Relaxed structures: P-3m1 MgO2H2(0001) on F-43m SiC(110)

8 cells of MgO2H2(0001) on 5 of SiC(110), with [11-20] along [1-10]; the film is strained by +0.6% and −1.4% in the plane and +0.5% along its normal. The learned potential PET-MAD placed the film on the substrate, for up to three pairs of terminations. DFT then relaxed up to 6 Å on each side of the interface, with the rest of the substrate held and the rest of the film rigid, and the same atoms of each slab alone.

The interface (60 C, 64 H, 32 Mg, 64 O and 60 Si atoms), relaxed in r2SCAN+rVV10:
280
Lattice="3.0762 0 0 0 21.7517 0 0 0 50.4" pbc="T T F"
C 3.074 1.129 6.88
C 3.074 5.479 6.88
C 3.074 9.83 6.88
C 3.074 14.18 6.88
C 3.074 18.531 6.88
Si 1.534 1.952 7.117
Si 1.534 6.303 7.117
Si 1.534 10.653 7.117
Si 1.534 15.003 7.117
Si 1.534 19.354 7.117
Si 3.075 0.003 8.349
Si 3.075 4.353 8.349
Si 3.075 8.703 8.349
Si 3.075 13.054 8.349
Si 3.075 17.404 8.349
C 1.536 3.291 8.386
C 1.536 7.641 8.386
C 1.536 11.992 8.386
C 1.536 16.342 8.386
C 1.536 20.692 8.386
C 3.075 1.085 9.931
C 3.075 5.435 9.931
C 3.075 9.785 9.931
C 3.075 14.136 9.931
C 3.075 18.486 9.931
Si 1.537 2.173 9.957
Si 1.537 6.523 9.957
Si 1.537 10.873 9.957
Si 1.537 15.224 9.957
Si 1.537 19.574 9.957
Si 3.075 0.002 11.472
C 1.536 3.267 11.476
Si 3.075 4.353 11.472
C 1.536 7.617 11.476
Si 3.075 8.703 11.472
C 1.536 11.967 11.476
Si 3.075 13.053 11.472
C 1.536 16.318 11.476
Si 3.075 17.404 11.472
C 1.536 20.668 11.476
C 0 1.088 13.01
Si 1.538 2.175 13.01
C 0 5.438 13.01
Si 1.538 6.526 13.01
C 0 9.788 13.01
Si 1.538 10.876 13.01
C 0 14.139 13.01
Si 1.538 15.226 13.01
C 0 18.489 13.01
Si 1.538 19.576 13.01
Si 0 0 14.548
C 1.538 3.263 14.548
Si 0 4.35 14.548
C 1.538 7.613 14.548
Si 0 8.701 14.548
C 1.538 11.963 14.548
Si 0 13.051 14.548
C 1.538 16.314 14.548
Si 0 17.401 14.548
C 1.538 20.664 14.548
C 0 1.088 16.086
Si 1.538 2.175 16.086
C 0 5.438 16.086
Si 1.538 6.526 16.086
C 0 9.788 16.086
Si 1.538 10.876 16.086
C 0 14.139 16.086
Si 1.538 15.226 16.086
C 0 18.489 16.086
Si 1.538 19.576 16.086
Si 0 0 17.625
C 1.538 3.263 17.625
Si 0 4.35 17.625
C 1.538 7.613 17.625
Si 0 8.701 17.625
C 1.538 11.963 17.625
Si 0 13.051 17.625
C 1.538 16.314 17.625
Si 0 17.401 17.625
C 1.538 20.664 17.625
C 3.074 1.089 19.167
Si 1.536 2.175 19.163
C 3.075 5.449 19.159
Si 1.538 6.537 19.161
C 0.001 9.793 19.16
Si 1.539 10.885 19.165
C 3.075 14.149 19.156
Si 1.537 15.246 19.178
C 3.073 18.486 19.184
Si 1.535 19.564 19.175
C 1.534 3.267 20.698
Si 3.074 4.352 20.674
C 1.54 7.615 20.699
Si 0.002 8.707 20.686
C 1.54 11.958 20.696
Si 0.001 13.057 20.681
C 1.533 16.318 20.713
C 1.532 20.642 20.728
Si 3.07 21.722 20.682
Si 3.07 17.402 20.756
C 3.064 1.135 22.233
C 0.004 5.477 22.241
C 3.073 14.171 22.22
Si 1.529 2.19 22.268
Si 1.544 6.545 22.274
C 0.007 9.83 22.258
Si 1.544 10.902 22.281
Si 1.534 15.255 22.299
Si 1.524 19.53 22.328
C 3.062 18.478 22.359
Si 3.073 4.17 23.521
Si 0.016 8.518 23.545
Si 0.005 12.892 23.517
Si 3.046 21.58 23.507
C 1.538 3.306 23.768
C 1.554 7.652 23.75
C 1.54 12.008 23.77
C 1.522 16.273 23.784
C 1.508 20.74 23.789
Si 3.057 17.215 23.861
H 0.297 18.986 25.272
H 1.024 15.401 25.425
O 3.074 18.07 25.417
H 2.15 7.203 25.64
H 0.942 10.401 25.615
H 1.071 20.892 25.625
H 2.206 2.143 25.65
H 1.083 4.289 25.745
H 2.111 12.322 25.701
O 0.812 15.33 26.388
O 0.807 10.034 26.497
O 2.341 1.907 26.578
O 0.796 4.561 26.62
O 2.35 7.277 26.584
O 2.351 12.626 26.586
O 0.827 20.919 26.571
Mg 0.772 17.103 27.221
Mg 2.339 14.45 27.417
Mg 2.341 9.102 27.502
Mg 0.809 1.044 27.563
Mg 0.81 6.411 27.578
Mg 2.371 20.169 27.604
Mg 2.354 3.704 27.687
Mg 0.796 11.788 27.656
O 0.834 18.937 28.221
O 2.324 16.45 28.32
O 0.798 8.238 28.606
O 0.79 13.691 28.593
O 2.365 0.074 28.667
O 0.813 2.755 28.718
O 2.359 5.495 28.682
O 2.339 10.9 28.687
H 0.865 18.647 29.139
H 2.341 16.519 29.279
H 2.393 0.193 29.621
H 2.397 5.565 29.638
H 0.769 8.282 29.564
H 2.368 10.814 29.643
H 0.769 13.664 29.552
H 0.77 2.802 29.676
H 2.306 1.959 30.204
H 0.849 4.645 30.201
H 2.317 7.353 30.2
H 0.834 10.027 30.2
H 2.327 12.686 30.203
H 0.817 15.401 30.203
H 2.391 18.257 30.207
H 0.838 20.903 30.202
O 2.349 1.887 31.161
O 0.811 4.606 31.161
O 2.349 7.325 31.161
O 0.811 10.044 31.161
O 2.349 12.763 31.161
O 0.811 15.482 31.161
O 2.349 18.201 31.161
O 0.811 20.92 31.161
Mg 0.812 0.975 32.203
Mg 2.35 3.693 32.203
Mg 0.812 6.412 32.203
Mg 2.35 9.132 32.203
Mg 0.812 11.85 32.203
Mg 2.35 14.569 32.203
Mg 0.812 17.288 32.203
Mg 2.35 20.007 32.203
O 2.349 0.061 33.244
O 0.811 2.78 33.244
O 2.349 5.499 33.244
O 0.811 8.218 33.244
O 2.349 10.937 33.244
O 0.811 13.656 33.244
O 2.349 16.375 33.244
O 0.811 19.094 33.244
H 2.351 0.07 34.209
H 0.813 2.789 34.209
H 2.351 5.508 34.209
H 0.813 8.227 34.209
H 2.351 10.945 34.209
H 0.813 13.665 34.209
H 2.351 16.384 34.209
H 0.813 19.102 34.209
H 2.352 1.877 34.795
H 0.814 4.596 34.795
H 2.352 7.315 34.795
H 0.814 10.034 34.795
H 2.352 12.753 34.795
H 0.814 15.472 34.795
H 2.352 18.191 34.795
H 0.814 20.91 34.795
O 2.349 1.887 35.76
O 0.811 4.606 35.76
O 2.349 7.325 35.76
O 0.811 10.044 35.76
O 2.349 12.763 35.76
O 0.811 15.482 35.76
O 2.349 18.201 35.76
O 0.811 20.92 35.76
Mg 0.812 0.975 36.802
Mg 2.35 3.693 36.802
Mg 0.812 6.412 36.802
Mg 2.35 9.132 36.802
Mg 0.812 11.85 36.802
Mg 2.35 14.569 36.802
Mg 0.812 17.288 36.802
Mg 2.35 20.007 36.802
O 2.349 0.061 37.843
O 0.811 2.78 37.843
O 2.349 5.499 37.843
O 0.811 8.218 37.843
O 2.349 10.937 37.843
O 0.811 13.656 37.843
O 2.349 16.375 37.843
O 0.811 19.094 37.843
H 2.351 0.07 38.807
H 0.813 2.789 38.807
H 2.351 5.508 38.807
H 0.813 8.227 38.807
H 2.351 10.945 38.807
H 0.813 13.665 38.807
H 2.351 16.384 38.807
H 0.813 19.102 38.807
H 2.345 1.872 39.436
H 0.807 4.591 39.436
H 2.345 7.31 39.436
H 0.807 10.029 39.436
H 2.345 12.748 39.436
H 0.807 15.467 39.436
H 2.345 18.186 39.436
H 0.807 20.905 39.436
O 2.345 1.884 40.395
O 0.807 4.603 40.395
O 2.345 7.322 40.395
O 0.807 10.041 40.395
O 2.345 12.76 40.395
O 0.807 15.479 40.395
O 2.345 18.198 40.395
O 0.807 20.917 40.395
Mg 0.807 0.972 41.443
Mg 2.345 3.691 41.443
Mg 0.807 6.41 41.443
Mg 2.345 9.129 41.443
Mg 0.807 11.848 41.443
Mg 2.345 14.566 41.443
Mg 0.807 17.285 41.443
Mg 2.345 20.004 41.443
O 2.345 0.057 42.469
O 0.807 2.775 42.469
O 2.345 5.495 42.469
O 0.807 8.213 42.469
O 2.345 10.932 42.469
O 0.807 13.651 42.469
O 2.345 16.37 42.469
O 0.807 19.089 42.469
H 2.35 0.065 43.424
H 0.812 2.783 43.424
H 2.35 5.502 43.424
H 0.812 8.221 43.424
H 2.35 10.94 43.424
H 0.812 13.659 43.424
H 2.35 16.378 43.424
H 0.812 19.097 43.424

The strained slab of P-3m1 MgO2H2(0001) alone (64 H, 32 Mg and 64 O atoms), relaxed in r2SCAN+rVV10:
160
Lattice="3.0762 0 0 0 21.7517 0 0 0 32" pbc="T T F"
H 2.352 1.91 7.075
H 0.814 4.629 7.075
H 2.352 7.348 7.075
H 0.814 10.067 7.075
H 2.352 12.786 7.075
H 0.814 15.505 7.075
H 2.352 18.224 7.075
H 0.814 20.942 7.075
O 2.35 1.926 8.03
O 0.812 4.645 8.03
O 2.35 7.364 8.03
O 0.812 10.083 8.03
O 2.35 12.802 8.03
O 0.812 15.521 8.03
O 2.35 18.24 8.03
O 0.812 20.959 8.03
Mg 0.812 1.012 9.065
Mg 2.35 3.731 9.065
Mg 0.812 6.45 9.065
Mg 2.35 9.169 9.065
Mg 0.812 11.888 9.065
Mg 2.35 14.607 9.065
Mg 0.812 17.326 9.065
Mg 2.35 20.045 9.065
O 2.35 0.1 10.11
O 0.812 2.819 10.11
O 2.35 5.538 10.11
O 0.812 8.257 10.11
O 2.35 10.976 10.11
O 0.812 13.695 10.11
O 2.35 16.414 10.11
O 0.812 19.133 10.11
H 2.349 0.111 11.07
H 0.81 2.83 11.07
H 2.349 5.549 11.07
H 0.81 8.268 11.07
H 2.349 10.987 11.07
H 0.81 13.706 11.07
H 2.349 16.425 11.07
H 0.81 19.144 11.07
H 2.348 1.913 11.697
H 0.81 4.631 11.697
H 2.348 7.35 11.697
H 0.81 10.069 11.697
H 2.348 12.788 11.697
H 0.81 15.507 11.697
H 2.348 18.226 11.697
H 0.81 20.945 11.697
O 2.348 1.923 12.657
O 0.81 4.642 12.657
O 2.348 7.361 12.657
O 0.81 10.08 12.657
O 2.348 12.799 12.657
O 0.81 15.518 12.657
O 2.348 18.237 12.657
O 0.81 20.956 12.657
Mg 0.811 1.01 13.7
Mg 2.349 3.729 13.7
Mg 0.811 6.448 13.7
Mg 2.349 9.167 13.7
Mg 0.811 11.886 13.7
Mg 2.349 14.605 13.7
Mg 0.811 17.324 13.7
Mg 2.349 20.043 13.7
O 2.348 0.097 14.74
O 0.81 2.816 14.74
O 2.348 5.535 14.74
O 0.81 8.254 14.74
O 2.348 10.973 14.74
O 0.81 13.692 14.74
O 2.348 16.411 14.74
O 0.81 19.13 14.74
H 2.35 0.106 15.705
H 0.812 2.825 15.705
H 2.35 5.543 15.705
H 0.812 8.262 15.705
H 2.35 10.981 15.705
H 0.812 13.7 15.705
H 2.35 16.419 15.705
H 0.812 19.138 15.705
H 2.351 1.913 16.291
H 0.813 4.632 16.291
H 2.351 7.351 16.291
H 0.813 10.07 16.291
H 2.351 12.789 16.291
H 0.813 15.508 16.291
H 2.351 18.227 16.291
H 0.813 20.946 16.291
O 2.348 1.923 17.256
O 0.81 4.642 17.256
O 2.348 7.361 17.256
O 0.81 10.08 17.256
O 2.348 12.799 17.256
O 0.81 15.518 17.256
O 2.348 18.237 17.256
O 0.81 20.956 17.256
Mg 0.811 1.01 18.298
Mg 2.349 3.729 18.298
Mg 0.811 6.448 18.298
Mg 2.349 9.167 18.298
Mg 0.811 11.886 18.298
Mg 2.349 14.605 18.298
Mg 0.811 17.324 18.298
Mg 2.349 20.043 18.298
O 2.348 0.097 19.339
O 0.81 2.816 19.339
O 2.348 5.535 19.339
O 0.81 8.254 19.339
O 2.348 10.973 19.339
O 0.81 13.692 19.339
O 2.348 16.411 19.339
O 0.81 19.13 19.339
H 2.35 0.106 20.303
H 0.812 2.825 20.303
H 2.35 5.543 20.303
H 0.812 8.262 20.303
H 2.35 10.981 20.303
H 0.812 13.7 20.303
H 2.35 16.419 20.303
H 0.812 19.138 20.303
H 2.344 1.908 20.932
H 0.806 4.627 20.932
H 2.344 7.346 20.932
H 0.806 10.065 20.932
H 2.344 12.784 20.932
H 0.806 15.503 20.932
H 2.344 18.222 20.932
H 0.806 20.941 20.932
O 2.344 1.92 21.891
O 0.806 4.639 21.891
O 2.344 7.358 21.891
O 0.806 10.077 21.891
O 2.344 12.796 21.891
O 0.806 15.515 21.891
O 2.344 18.234 21.891
O 0.806 20.953 21.891
Mg 0.806 1.008 22.939
Mg 2.344 3.727 22.939
Mg 0.806 6.445 22.939
Mg 2.344 9.164 22.939
Mg 0.806 11.883 22.939
Mg 2.344 14.602 22.939
Mg 0.806 17.321 22.939
Mg 2.344 20.04 22.939
O 2.344 0.092 23.965
O 0.806 2.811 23.965
O 2.344 5.53 23.965
O 0.806 8.249 23.965
O 2.344 10.968 23.965
O 0.806 13.687 23.965
O 2.344 16.406 23.965
O 0.806 19.125 23.965
H 2.349 0.1 24.92
H 0.811 2.819 24.92
H 2.349 5.538 24.92
H 0.811 8.257 24.92
H 2.349 10.976 24.92
H 0.811 13.695 24.92
H 2.349 16.414 24.92
H 0.811 19.133 24.92
